Relaxed point defects in GeSnO4 (Pbcn)

Each is one defect in a periodic cell, named by the atoms that it adds and removes. Nearby atoms may have rearranged, and its site needn't be the most stable one. Unless it was free, the lattice is the bulk crystal's, which may come from another functional.

One interstitial Ge atom (Ge17O64Sn16, charge +4), loosely relaxed in r2SCAN:
97
Lattice="0 0 -9.673 9.0761 0 -4.8365 0 -11.5428 0" pbc="T T T"
O 5.515 -9.395 -12.607
O 5.797 -3.643 -12.526
O 5.752 -6.362 -12.446
O 5.583 -0.547 -12.434
O 8.073 -10.996 -11.784
O 7.888 -5.229 -11.747
O 7.79 -7.945 -11.647
O 8.057 -2.136 -11.645
Sn 6.79 -9.674 -11.091
Ge 6.822 -6.531 -10.959
Sn 4.547 -3.787 -10.875
Ge 4.544 -0.786 -10.898
O 1.273 -7.887 -10.12
O 1.01 -2.136 -10.114
O 5.579 -2.141 -10.121
O 1.056 -10.965 -10.028
O 5.598 -10.934 -10.037
O 5.788 -7.976 -10.012
O 5.818 -5.256 -10.009
O 1.205 -5.171 -10.011
O 3.328 -6.223 -9.387
O 3.515 -0.568 -9.347
O 8.001 -0.55 -9.337
O 3.499 -9.445 -9.215
O 7.984 -9.318 -9.219
O 7.817 -6.616 -9.237
O 7.853 -3.675 -9.215
O 3.298 -3.608 -9.23
Ge 0.078 -10.794 -8.464
Ge 4.567 -10.818 -8.494
Ge 6.806 -8.1 -8.465
Sn 4.124 -7.723 -8.45
Ge 6.806 -4.973 -8.465
Ge 2.241 -4.924 -8.468
Sn 2.277 -1.953 -8.485
Sn 6.807 -1.978 -8.467
Ge 9.049 -10.817 -8.438
Sn 0.033 -7.735 -8.441
O 1.07 -9.396 -7.711
O 5.632 -9.321 -7.712
O 5.797 -6.615 -7.695
O 5.761 -3.674 -7.717
O 1.249 -3.604 -7.682
O 1.285 -6.354 -7.628
O 1.094 -0.56 -7.567
O 5.614 -0.552 -7.595
O 3.573 -10.916 -6.929
O 8.017 -10.933 -6.895
O 7.825 -7.975 -6.919
O 7.796 -5.255 -6.923
O 3.348 -5.213 -6.939
O 3.525 -2.126 -6.834
O 8.035 -2.14 -6.811
O 3.301 -7.918 -6.692
Sn 9.065 -3.787 -6.057
Ge 4.534 -0.786 -6.057
Sn 2.271 -9.636 -6.049
Ge 2.27 -6.485 -6.049
Ge 6.792 -6.532 -5.973
Sn 0.011 -3.773 -6.047
Sn 4.528 -3.773 -6.049
Ge 0.005 -0.785 -6.038
Ge 9.071 -0.786 -6.035
Sn 6.823 -9.674 -5.842
O 1.238 -7.918 -5.407
O 5.824 -7.944 -5.284
O 1.013 -2.126 -5.261
O 5.557 -2.137 -5.286
O 0.967 -10.914 -5.167
O 1.19 -5.214 -5.157
O 5.727 -5.229 -5.185
O 5.542 -10.997 -5.148
O 3.253 -6.354 -4.469
O 7.861 -6.362 -4.485
O 3.444 -0.561 -4.529
O 8.031 -0.547 -4.498
O 3.469 -9.395 -4.385
O 3.289 -3.605 -4.413
O 7.818 -3.643 -4.405
O 8.099 -9.394 -4.326
Sn 4.505 -7.735 -3.654
Ge 4.46 -10.793 -3.632
Sn 0.416 -7.724 -3.649
Ge 6.807 -4.981 -3.629
Ge 2.295 -4.924 -3.627
Sn 2.261 -1.954 -3.611
Sn 6.807 -1.963 -3.629
O 1.039 -9.444 -2.881
O 1.239 -3.608 -2.866
O 1.209 -6.224 -2.711
O 1.024 -0.569 -2.749
O 3.482 -10.965 -2.067
O 3.331 -5.171 -2.085
O 3.266 -7.887 -1.974
O 3.527 -2.136 -1.982
Sn 2.269 -9.582 -1.212
Ge 2.268 -6.483 -1.212

One interstitial Ge atom (Ge17O64Sn16, charge +2), loosely relaxed in r2SCAN:
97
Lattice="0 0 -9.673 9.0761 0 -4.8365 0 -11.5428 0" pbc="T T T"
Sn 8.9 -7.716 -13.308
O 5.614 -9.384 -12.529
O 5.811 -3.605 -12.54
O 5.815 -6.329 -12.441
O 5.669 -0.56 -12.431
O 8.155 -10.901 -11.771
O 7.925 -5.189 -11.797
O 8.093 -2.107 -11.686
O 7.87 -7.898 -11.62
Sn 6.86 -9.612 -10.907
Ge 6.876 -6.483 -10.907
Sn 4.573 -3.781 -10.883
Ge 4.594 -0.799 -10.895
O 5.921 -7.91 -10.151
O 1.071 -10.944 -10.063
O 1.045 -2.115 -10.132
O 5.627 -2.147 -10.146
O 5.615 -10.97 -10.035
O 1.349 -7.916 -10.018
O 1.188 -5.154 -10.028
O 5.814 -5.179 -10.03
O 3.418 -9.667 -9.399
O 3.276 -6.206 -9.438
O 8.025 -0.57 -9.367
O 7.886 -6.31 -9.343
O 3.568 -0.646 -9.335
O 8.053 -9.397 -9.235
O 3.324 -3.587 -9.235
O 7.873 -3.595 -9.237
Ge 0.101 -10.765 -8.493
Ge 4.571 -10.82 -8.488
Ge 9.02 -10.788 -8.471
Sn 2.818 -8.002 -8.487
Ge 5.232 -7.8 -8.482
Sn 9.058 -7.717 -8.463
Ge 2.293 -4.922 -8.503
Ge 6.872 -4.946 -8.482
Sn 2.29 -1.955 -8.483
Sn 6.818 -1.959 -8.468
O 5.713 -9.452 -7.765
O 1.174 -9.301 -7.731
O 1.359 -6.529 -7.672
O 1.253 -3.628 -7.715
O 5.8 -3.631 -7.723
O 5.879 -6.344 -7.62
O 5.612 -0.564 -7.594
O 1.12 -0.53 -7.599
O 8.04 -10.958 -6.907
O 3.548 -10.886 -6.907
O 3.299 -5.225 -6.924
O 7.885 -5.159 -6.921
O 7.877 -7.893 -6.775
O 3.526 -2.116 -6.824
O 8.061 -2.108 -6.817
O 3.278 -7.975 -6.518
Sn 4.537 -3.783 -6.076
Sn 0.014 -3.749 -6.059
Ge 0.027 -0.768 -6.071
Ge 4.553 -0.758 -6.059
Sn 6.843 -9.571 -6.025
Ge 6.843 -6.499 -6.041
Ge 2.262 -6.517 -5.936
Sn 2.28 -9.619 -5.829
O 5.836 -7.893 -5.272
O 1.051 -2.112 -5.304
O 5.571 -2.124 -5.303
O 5.617 -10.946 -5.187
O 1.204 -7.892 -5.231
O 1.22 -5.168 -5.192
O 5.768 -5.18 -5.199
O 1.042 -10.992 -5.144
O 7.869 -6.272 -4.516
O 3.523 -0.537 -4.519
O 8.079 -0.545 -4.492
O 8.096 -9.412 -4.379
O 3.325 -6.306 -4.444
O 3.3 -3.593 -4.428
O 7.84 -3.602 -4.41
O 3.539 -9.408 -4.255
Sn 6.836 -1.952 -3.669
Ge 4.631 -10.785 -3.624
Sn 4.57 -7.717 -3.609
Ge 2.28 -4.92 -3.643
Ge 6.803 -4.938 -3.644
Sn 2.301 -1.927 -3.639
O 0.995 -9.394 -2.922
O 1.257 -3.579 -2.888
O 1.212 -6.303 -2.783
O 1.059 -0.541 -2.767
O 3.556 -11.036 -2.129
O 3.332 -5.135 -2.117
O 3.277 -7.884 -1.966
O 3.565 -2.137 -2.001
Sn 2.293 -9.665 -1.43
Ge 2.265 -6.438 -1.293
Sn 0.009 -3.752 -1.23
Ge 0.017 -0.76 -1.217

One interstitial Ge atom (Ge17O64Sn16, charge +3, atomic moments summing to 0.9 μB), loosely relaxed in r2SCAN:
97
Lattice="0 0 -9.673 9.0761 0 -4.8365 0 -11.5428 0" pbc="T T T"
Sn 8.843 -7.707 -13.291
O 5.619 -9.381 -12.529
O 5.816 -3.599 -12.543
O 5.821 -6.328 -12.445
O 5.67 -0.556 -12.429
O 8.15 -10.908 -11.773
O 7.924 -5.193 -11.794
O 8.098 -2.112 -11.687
O 7.85 -7.899 -11.589
Sn 6.854 -9.625 -10.907
Ge 6.859 -6.468 -10.903
Sn 4.578 -3.772 -10.892
Ge 4.595 -0.796 -10.895
O 5.859 -7.903 -10.156
O 1.084 -10.931 -10.056
O 1.054 -2.119 -10.133
O 5.615 -2.139 -10.131
O 5.609 -10.965 -10.026
O 1.31 -7.927 -10.044
O 1.236 -5.18 -10.022
O 5.803 -5.176 -10.024
O 3.503 -9.558 -9.399
O 3.316 -6.317 -9.382
O 8.025 -0.565 -9.369
O 7.852 -6.33 -9.328
O 3.543 -0.609 -9.344
O 8.038 -9.386 -9.234
O 3.338 -3.614 -9.235
O 7.876 -3.595 -9.242
Ge 0.092 -10.78 -8.493
Ge 4.565 -10.822 -8.487
Ge 9.017 -10.784 -8.477
Sn 2.668 -8.038 -8.475
Ge 5.281 -7.791 -8.481
Sn 9.073 -7.714 -8.477
Ge 2.31 -4.937 -8.491
Ge 6.869 -4.929 -8.484
Sn 2.295 -1.965 -8.484
Sn 6.826 -1.955 -8.465
O 5.663 -9.412 -7.756
O 1.15 -9.31 -7.716
O 1.332 -6.529 -7.665
O 1.263 -3.641 -7.718
O 5.803 -3.624 -7.716
O 5.819 -6.331 -7.614
O 1.121 -0.535 -7.602
O 5.613 -0.549 -7.595
O 3.542 -10.882 -6.914
O 8.041 -10.949 -6.909
O 3.302 -5.225 -6.918
O 7.876 -5.17 -6.926
O 7.844 -7.889 -6.808
O 3.534 -2.112 -6.829
O 8.074 -2.114 -6.82
O 3.325 -7.969 -6.599
Sn 0.023 -3.752 -6.062
Sn 4.542 -3.774 -6.068
Ge 0.031 -0.772 -6.071
Ge 4.558 -0.757 -6.057
Sn 6.851 -9.567 -6.018
Ge 6.835 -6.495 -6.042
Ge 2.28 -6.51 -5.941
Sn 2.298 -9.632 -5.822
O 5.843 -7.891 -5.266
O 1.056 -2.115 -5.301
O 5.576 -2.117 -5.299
O 5.618 -10.939 -5.194
O 1.244 -7.901 -5.25
O 1.219 -5.182 -5.185
O 5.769 -5.177 -5.198
O 1.036 -10.986 -5.149
O 7.876 -6.258 -4.529
O 3.523 -0.529 -4.52
O 8.084 -0.543 -4.505
O 8.092 -9.413 -4.371
O 3.336 -6.316 -4.449
O 3.303 -3.6 -4.419
O 7.85 -3.603 -4.412
O 3.556 -9.397 -4.268
Sn 6.846 -1.947 -3.667
Ge 4.639 -10.784 -3.626
Sn 4.581 -7.715 -3.604
Ge 2.286 -4.93 -3.635
Ge 6.807 -4.93 -3.644
Sn 2.301 -1.928 -3.639
O 0.994 -9.389 -2.938
O 1.266 -3.59 -2.877
O 1.219 -6.311 -2.78
O 1.064 -0.532 -2.769
O 3.564 -11.023 -2.125
O 3.346 -5.157 -2.101
O 3.273 -7.898 -1.975
O 3.562 -2.131 -1.998
Sn 2.288 -9.667 -1.445
Ge 2.283 -6.461 -1.293
Sn 0.022 -3.766 -1.223
Ge 0.027 -0.764 -1.224

One interstitial Sn atom (Ge16O64Sn17, charge +4), loosely relaxed in r2SCAN:
97
Lattice="0 0 -9.673 9.0761 0 -4.8365 0 -11.5428 0" pbc="T T T"
Sn 9.055 -7.659 -13.471
Ge 9.006 -10.864 -13.327
O 5.729 -3.627 -12.522
O 5.728 -6.353 -12.419
O 5.526 -0.569 -12.437
O 7.961 -11.002 -11.764
O 7.769 -7.789 -11.781
O 7.819 -5.166 -11.745
O 8.002 -2.159 -11.631
Sn 5.034 -9.311 -10.861
Sn 8.54 -9.315 -10.874
Ge 2.368 -6.534 -10.851
Ge 6.789 -6.459 -10.868
Sn 4.52 -3.795 -10.856
Sn 9.062 -3.796 -10.881
Ge 4.558 -0.836 -10.852
Ge 9.018 -0.837 -10.88
O 1.301 -7.918 -10.143
O 1.012 -2.169 -10.095
O 5.576 -2.157 -10.102
O 1.042 -11.046 -9.955
O 5.615 -11 -9.967
O 5.807 -7.787 -9.954
O 1.236 -5.247 -10
O 5.763 -5.164 -9.989
O 3.593 -9.391 -9.309
O 3.329 -6.369 -9.281
O 7.849 -6.353 -9.317
O 3.49 -0.584 -9.326
O 8.05 -0.57 -9.295
O 3.281 -3.645 -9.209
O 7.851 -3.627 -9.212
O 7.972 -9.357 -9.002
Ge 6.824 -4.968 -8.454
Ge 4.571 -10.863 -8.403
Ge 9.042 -10.813 -8.359
Ge 2.251 -4.993 -8.449
Sn 2.253 -1.986 -8.447
Sn 6.818 -1.997 -8.445
Sn 4.525 -7.659 -8.263
Sn 9.04 -7.656 -8.28
O 1.223 -3.645 -7.69
O 5.791 -3.636 -7.674
O 0.908 -9.392 -7.586
O 5.481 -9.41 -7.648
O 1.174 -6.37 -7.616
O 5.776 -6.293 -7.561
O 1.012 -0.585 -7.569
O 5.598 -0.614 -7.558
O 3.458 -11.044 -6.938
O 3.266 -5.248 -6.896
O 7.881 -5.219 -6.917
O 8.032 -10.987 -6.841
O 3.201 -7.918 -6.753
O 3.49 -2.169 -6.799
O 8.065 -2.172 -6.81
O 7.832 -7.899 -6.691
Sn 4.503 -3.83 -6.057
Sn 2.428 -9.633 -6.014
Sn 6.79 -9.584 -6.029
Ge 2.134 -6.534 -6.046
Ge 6.788 -6.489 -6.032
Ge 4.522 -0.847 -6.032
Ge 9.054 -0.849 -6.025
O 5.744 -7.898 -5.37
O 1.063 -8.001 -5.297
O 1.014 -2.12 -5.27
O 5.547 -10.986 -5.217
O 0.892 -10.788 -5.23
O 5.512 -2.171 -5.249
O 1.155 -5.223 -5.143
O 5.696 -5.22 -5.143
O 3.188 -6.396 -4.514
O 7.8 -6.295 -4.501
O 7.979 -0.615 -4.499
O 3.41 -0.54 -4.507
O 3.493 -9.395 -4.355
O 8.099 -9.41 -4.411
O 3.259 -3.657 -4.393
O 7.788 -3.637 -4.388
Sn 4.537 -7.656 -3.778
Ge 4.535 -10.811 -3.701
Ge 2.251 -4.996 -3.611
Ge 6.755 -4.968 -3.606
Sn 2.252 -2.009 -3.61
Sn 6.759 -1.998 -3.614
O 5.606 -9.356 -3.059
O 1.008 -9.396 -2.869
O 1.243 -3.656 -2.831
O 1.311 -6.395 -2.709
O 1.09 -0.542 -2.714
O 3.348 -5.223 -2.08
O 3.608 -10.787 -1.993
O 3.488 -2.12 -1.952
O 3.435 -8.002 -1.926
Sn 2.071 -9.633 -1.206
Sn -0.001 -3.831 -1.169

One interstitial Sn atom (Ge16O64Sn17, charge +2), loosely relaxed in r2SCAN:
97
Lattice="0 0 -9.673 9.0761 0 -4.8365 0 -11.5428 0" pbc="T T T"
Sn 9.073 -7.715 -13.339
Sn 6.78 -1.973 -13.259
O 5.746 -3.63 -12.529
O 5.764 -6.396 -12.437
O 5.519 -0.532 -12.425
O 8.073 -11.169 -11.829
O 7.825 -5.155 -11.747
O 7.96 -7.727 -11.614
O 8.053 -2.179 -11.621
Sn 7.509 -9.556 -10.886
Sn 4.969 -9.253 -10.861
Ge 6.8 -6.447 -10.856
Sn 4.532 -3.799 -10.863
Sn 9.067 -3.816 -10.868
Ge 2.337 -6.526 -10.836
Ge 4.528 -0.822 -10.838
O 1.258 -7.89 -10.116
O 1.015 -2.173 -10.108
O 5.566 -2.16 -10.114
O 1.047 -11.05 -9.993
O 1.24 -5.216 -10.003
O 5.798 -5.104 -9.995
O 5.503 -11.067 -9.91
O 5.654 -7.616 -9.929
O 3.555 -9.381 -9.305
O 3.309 -6.36 -9.27
O 7.847 -6.33 -9.298
O 3.431 -0.607 -9.313
O 8.048 -0.569 -9.323
O 3.296 -3.653 -9.208
O 7.866 -3.609 -9.194
O 8.119 -9.378 -9.027
Ge 0.016 -10.856 -8.49
Sn 6.812 -1.971 -8.461
Ge 4.499 -10.862 -8.374
Ge 2.261 -5.001 -8.443
Ge 6.836 -4.953 -8.441
Sn 2.265 -2.021 -8.448
Sn 4.528 -7.627 -8.217
O 0.947 -9.428 -7.669
O 5.504 -9.412 -7.696
O 1.233 -3.655 -7.684
O 5.803 -3.614 -7.668
O 1.201 -6.342 -7.601
O 1.086 -0.624 -7.588
O 5.575 -0.615 -7.55
O 5.797 -6.261 -7.536
O 3.446 -10.995 -6.886
O 8.059 -10.984 -6.88
O 3.296 -5.224 -6.889
O 7.904 -5.197 -6.906
O 7.865 -7.908 -6.772
O 3.504 -2.18 -6.781
O 8.057 -2.169 -6.819
O 3.214 -7.911 -6.748
Sn 6.813 -9.585 -6.06
Sn 2.223 -9.587 -6.039
Ge 2.165 -6.521 -6.031
Ge 6.864 -6.509 -6.04
Sn 4.54 -3.827 -6.03
Ge 0.048 -0.857 -6.036
Ge 4.521 -0.835 -6.024
Ge 9.048 -0.844 -6.039
O 5.773 -7.892 -5.417
O 1.188 -7.913 -5.265
O 1.048 -2.177 -5.257
O 5.559 -10.989 -5.221
O 0.97 -10.944 -5.196
O 5.749 -5.221 -5.152
O 5.533 -2.16 -5.233
O 1.185 -5.197 -5.13
O 3.26 -6.316 -4.519
O 7.843 -6.339 -4.48
O 3.432 -0.578 -4.49
O 8.012 -0.617 -4.504
O 3.427 -9.403 -4.441
O 8.068 -9.43 -4.378
O 3.293 -3.649 -4.363
O 7.802 -3.631 -4.375
Sn 4.513 -7.67 -3.854
Ge 4.481 -10.779 -3.736
Ge 0.041 -10.817 -3.571
Sn 0.027 -7.683 -3.563
Ge 2.268 -4.988 -3.593
Ge 6.78 -4.986 -3.613
Sn 2.265 -2.015 -3.602
O 5.496 -9.32 -3.156
O 1.063 -9.406 -2.877
O 1.255 -3.652 -2.819
O 1.316 -6.392 -2.72
O 1.095 -0.578 -2.716
O 3.354 -5.224 -2.063
O 3.579 -10.768 -1.998
O 3.389 -7.988 -1.942
O 3.491 -2.125 -1.945
Sn 2.041 -9.591 -1.188
Sn 0.001 -3.816 -1.162

One interstitial Sn atom (Ge16O64Sn17, charge +3, atomic moments summing to 0.9 μB), loosely relaxed in r2SCAN:
97
Lattice="0 0 -9.673 9.0761 0 -4.8365 0 -11.5428 0" pbc="T T T"
Ge 6.8 -4.995 -13.293
Sn 6.795 -1.993 -13.272
O 5.615 -9.35 -12.567
O 5.769 -3.642 -12.521
O 5.759 -6.389 -12.426
O 5.536 -0.543 -12.42
O 8.018 -11.141 -11.804
O 7.848 -5.203 -11.752
O 7.867 -7.865 -11.613
O 8.057 -2.18 -11.63
Sn 4.567 -9.149 -10.872
Ge 2.28 -6.486 -10.854
Ge 6.81 -6.485 -10.875
Sn 4.545 -3.792 -10.865
Ge 4.543 -0.804 -10.869
Sn 7.3 -9.623 -10.842
O 5.587 -10.786 -10.05
O 1.216 -7.86 -10.117
O 1.029 -2.18 -10.101
O 5.588 -2.111 -10.12
O 5.812 -7.889 -10.003
O 1.241 -5.201 -9.981
O 5.76 -5.192 -9.998
O 1.064 -11.132 -9.937
O 3.326 -6.383 -9.305
O 7.831 -6.344 -9.323
O 8.012 -0.571 -9.34
O 3.545 -0.543 -9.319
O 3.462 -9.355 -9.203
O 3.318 -3.642 -9.21
O 7.84 -3.628 -9.228
O 8.056 -9.4 -9.06
Ge 0.004 -10.855 -8.451
Ge 6.83 -4.967 -8.457
Sn 2.292 -1.993 -8.459
Sn 6.815 -1.993 -8.453
Ge 4.544 -10.801 -8.359
Sn 0.003 -7.741 -8.448
Ge 2.284 -4.993 -8.438
Sn 4.525 -7.627 -8.197
O 0.978 -9.444 -7.665
O 5.524 -9.385 -7.671
O 1.267 -3.644 -7.678
O 5.792 -3.631 -7.686
O 1.223 -6.354 -7.595
O 1.074 -0.62 -7.572
O 5.62 -0.564 -7.575
O 5.825 -6.294 -7.548
O 3.478 -10.979 -6.875
O 8.1 -10.974 -6.867
O 3.325 -5.24 -6.902
O 7.9 -5.194 -6.915
O 7.889 -7.918 -6.787
O 3.533 -2.152 -6.805
O 8.05 -2.177 -6.812
O 3.248 -7.915 -6.692
Sn 6.844 -9.595 -6.062
Sn 2.242 -9.594 -6.005
Ge 2.181 -6.52 -6.021
Ge 6.9 -6.518 -6.04
Sn -0.001 -3.817 -6.049
Sn 4.545 -3.82 -6.031
Ge 0.04 -0.865 -6.032
Ge 9.047 -0.865 -6.029
Ge 4.542 -0.813 -6.03
O 5.829 -7.914 -5.383
O 1.192 -7.92 -5.272
O 5.55 -2.151 -5.252
O 0.975 -10.961 -5.195
O 5.601 -10.978 -5.193
O 5.758 -5.241 -5.154
O 1.038 -2.176 -5.247
O 1.187 -5.195 -5.141
O 7.858 -6.356 -4.465
O 3.258 -6.302 -4.511
O 3.459 -0.561 -4.486
O 8.014 -0.622 -4.489
O 3.548 -9.384 -4.397
O 8.107 -9.443 -4.4
O 3.297 -3.635 -4.374
O 7.818 -3.645 -4.381
Sn 4.561 -7.634 -3.868
Ge 4.536 -10.796 -3.707
Ge 0.011 -10.841 -3.604
Sn 0.01 -7.674 -3.605
Ge 2.261 -4.97 -3.601
Sn 2.273 -1.997 -3.606
O 1.036 -9.405 -2.97
O 1.252 -3.631 -2.83
O 1.261 -6.345 -2.732
O 1.078 -0.577 -2.72
O 3.333 -5.197 -2.061
O 3.507 -10.778 -2.006
O 3.27 -7.91 -2.036
O 3.498 -2.112 -1.941
Sn 1.819 -9.609 -1.194
Sn 0.011 -3.817 -1.175

O in place of one Ge atom (Ge15O65Sn16, charge -2), loosely relaxed in r2SCAN:
96
Lattice="0 0 -9.673 9.0761 0 -4.8365 0 -11.5428 0" pbc="T T T"
Sn 8.982 -7.775 -13.396
O 9.05 -10.455 -12.762
O 5.553 -9.398 -12.528
O 5.757 -6.343 -12.455
O 5.795 -3.616 -12.547
O 5.639 -0.573 -12.418
O 7.838 -5.188 -11.765
O 8.191 -10.873 -11.672
O 7.826 -7.885 -11.63
O 8.08 -2.141 -11.64
Sn 6.79 -9.519 -10.881
Ge 6.802 -6.523 -10.898
Sn 4.54 -3.796 -10.893
Ge 4.575 -0.77 -10.886
O 1.257 -7.92 -10.13
O 5.763 -7.88 -10.127
O 1.036 -2.149 -10.123
O 5.585 -2.147 -10.121
O 1.121 -10.952 -10.04
O 5.614 -10.954 -10.023
O 1.219 -5.204 -10.047
O 5.759 -5.185 -10.037
O 8.053 -0.577 -9.399
O 3.307 -6.364 -9.345
O 7.842 -6.338 -9.348
O 3.546 -0.601 -9.337
O 3.52 -9.413 -9.235
O 8.053 -9.417 -9.247
O 3.29 -3.665 -9.234
O 7.833 -3.647 -9.241
Ge 4.541 -10.781 -8.475
Ge 9.074 -10.807 -8.457
Sn 4.523 -7.755 -8.464
Sn 9.061 -7.754 -8.484
Ge 2.24 -5.038 -8.482
Ge 6.8 -4.991 -8.476
Sn 2.271 -1.992 -8.487
Sn 6.861 -1.962 -8.459
O 5.569 -9.402 -7.732
O 1.242 -3.69 -7.709
O 5.785 -3.625 -7.726
O 1.19 -6.407 -7.635
O 5.727 -6.318 -7.63
O 5.604 -0.577 -7.608
O 0.882 -9.393 -7.538
O 1.308 -0.745 -7.394
O 3.546 -10.955 -6.904
O 8.02 -10.953 -6.934
O 3.22 -7.962 -6.852
O 7.778 -7.857 -6.897
O 3.29 -5.235 -6.926
O 7.831 -5.176 -6.924
O 3.567 -2.173 -6.834
O 8.088 -2.113 -6.825
Sn 6.807 -9.554 -6.069
Ge 2.231 -6.574 -6.07
Ge 6.769 -6.533 -6.067
Sn 0 -3.808 -6.06
Sn 4.522 -3.805 -6.067
Sn 9.065 -3.763 -6.061
Ge 0.14 -0.832 -6.084
Ge 4.561 -0.797 -6.052
Sn 2.304 -9.631 -5.984
O 5.631 -7.843 -5.402
O 1.25 -7.937 -5.278
O 5.554 -2.169 -5.285
O 5.567 -10.962 -5.199
O 1.21 -5.221 -5.194
O 5.737 -5.17 -5.196
O 1.01 -2.224 -5.19
O 1.092 -10.998 -5.134
O 7.788 -9.094 -4.483
O 3.292 -6.369 -4.515
O 7.814 -6.296 -4.531
O 3.516 -0.608 -4.49
O 7.944 -0.607 -4.522
O 3.531 -9.424 -4.366
O 7.842 -3.651 -4.396
O 3.289 -3.649 -4.388
Sn 4.544 -7.748 -3.651
Ge 6.793 -4.983 -3.65
Sn 6.863 -1.959 -3.666
Ge 4.581 -10.798 -3.63
Ge 2.27 -5.017 -3.644
Sn 2.26 -1.972 -3.589
O 1.014 -9.397 -2.907
O 1.266 -3.661 -2.85
O 1.223 -6.361 -2.78
O 1.032 -0.591 -2.748
O 3.537 -10.982 -2.093
O 3.324 -5.215 -2.089
O 3.285 -7.932 -1.99
O 3.54 -2.141 -1.969
Sn 2.236 -9.62 -1.225
Ge 2.264 -6.565 -1.229
Ge 0.014 -0.658 -1.052

O in place of one Ge atom (Ge15O65Sn16, charge -4), loosely relaxed in r2SCAN:
96
Lattice="0 0 -9.673 9.0761 0 -4.8365 0 -11.5428 0" pbc="T T T"
Sn 9.061 -7.935 -13.329
Sn 6.837 -1.951 -13.312
O 5.772 -3.644 -12.555
O 5.516 -9.408 -12.543
O 5.503 -0.635 -12.467
O 5.731 -6.349 -12.443
O 7.799 -11.129 -11.657
O 7.825 -5.188 -11.736
O 7.794 -7.879 -11.643
O 8.033 -2.192 -11.647
Ge 9.053 -0.698 -11.024
Sn 6.847 -9.61 -10.932
Ge 6.788 -6.551 -10.89
Sn 4.525 -3.792 -10.894
Sn 9.074 -3.782 -10.893
Ge 4.525 -0.771 -10.889
Sn 2.199 -9.607 -10.844
O 1.185 -7.876 -10.244
O 5.795 -7.918 -10.113
O 1.222 -5.19 -10.057
O 1.019 -2.17 -10.121
O 5.556 -2.157 -10.126
O 1.132 -11.008 -10.049
O 5.584 -10.996 -10.011
O 5.741 -5.203 -10.02
O 3.653 -9.391 -9.337
O 3.293 -6.383 -9.345
O 7.845 -6.351 -9.335
O 3.52 -0.613 -9.324
O 8.053 -0.63 -9.312
O 8.061 -9.423 -9.237
O 3.276 -3.655 -9.23
O 7.819 -3.664 -9.233
Ge 4.551 -10.788 -8.478
Ge 9.073 -10.831 -8.46
Sn 9.068 -7.78 -8.482
Ge 2.235 -5.035 -8.487
Ge 6.803 -5.011 -8.467
Sn 2.219 -1.964 -8.461
Sn 6.842 -1.974 -8.457
Sn 4.552 -7.762 -8.448
O 1.69 -9.14 -8.098
O 5.577 -9.425 -7.688
O 1.226 -3.69 -7.722
O 5.779 -3.643 -7.717
O 1.209 -6.4 -7.626
O 5.753 -6.333 -7.603
O 5.584 -0.601 -7.595
O 1.151 -0.673 -7.516
O 0.48 -9.671 -7.248
O 3.515 -10.965 -6.925
O 8.017 -10.964 -6.931
O 7.788 -7.884 -6.876
O 3.3 -5.194 -6.933
O 7.844 -5.192 -6.912
O 3.531 -2.172 -6.829
O 8.069 -2.148 -6.827
O 3.396 -7.874 -6.731
Sn 2.214 -9.609 -6.086
Ge 2.27 -6.557 -6.079
Sn 4.528 -3.802 -6.057
Sn 9.054 -3.765 -6.053
Ge 4.527 -0.789 -6.053
Sn 6.832 -9.585 -6.01
Ge 6.814 -6.553 -6.033
O 1.267 -7.899 -5.283
O 5.727 -7.879 -5.322
O 0.981 -2.169 -5.27
O 5.525 -2.171 -5.284
O 5.529 -10.967 -5.193
O 1.221 -5.201 -5.211
O 5.753 -5.19 -5.192
O 1.069 -11.027 -5.128
O 7.888 -0.643 -4.578
O 7.938 -9.307 -4.453
O 7.844 -6.361 -4.486
O 3.309 -6.333 -4.505
O 3.466 -0.604 -4.513
O 3.485 -9.423 -4.413
O 7.823 -3.669 -4.393
O 3.275 -3.636 -4.395
Sn 4.519 -7.765 -3.657
Ge 2.256 -5.005 -3.652
Ge 4.511 -10.789 -3.637
Ge 6.81 -5.018 -3.634
Sn 2.203 -1.965 -3.642
O 1.017 -9.415 -2.899
O 1.234 -3.66 -2.876
O 1.216 -6.348 -2.806
O 1.023 -0.612 -2.737
O 3.489 -10.969 -2.089
O 3.304 -5.198 -2.089
O 3.274 -7.92 -2.003
O 3.483 -2.155 -1.972
Ge 2.255 -6.557 -1.245
Ge -0.001 -0.673 -1.053
